Relaxed crystal structures

YMgHf2N4 (Imma), relaxed in r2SCAN:
{"group": "Imma", "cell": {"a": 6.483, "b": 6.515, "c": 9.183}, "sites": [["Hf", "4a", 0, 0, 0], ["Hf", "4d", 0.25, 0.25, 0.75], ["Mg", "4b", 0, 0, 0.5], ["Y", "4c", 0.25, 0.25, 0.25], ["N", "8h", 0, 0.9842, 0.2455], ["N", "8i", 0.2397, 0.25, 0.9919]]}

SrYHf2N4 (Imma), relaxed in r2SCAN:
{"group": "Imma", "cell": {"a": 6.804, "b": 6.661, "c": 9.516}, "sites": [["Hf", "4a", 0, 0, 0], ["Hf", "4d", 0.25, 0.25, 0.75], ["Sr", "4b", 0, 0, 0.5], ["Y", "4c", 0.25, 0.25, 0.25], ["N", "8h", 0, 0.9838, 0.2355], ["N", "8i", 0.2182, 0.25, 0.9902]]}

CaYHf2N4 (P2/m), relaxed in r2SCAN:
{"group": "P2/m", "cell": {"a": 5.68, "b": 3.282, "c": 5.825, "beta": 108.86}, "sites": [["Ca", "1a", 0, 0, 0], ["Y", "1e", 0.5, 0.5, 0], ["Hf", "1f", 0, 0.5, 0.5], ["Hf", "1g", 0.5, 0, 0.5], ["N", "2m", 0.2436, 0, 0.7229], ["N", "2n", 0.736, 0.5, 0.7176]]}
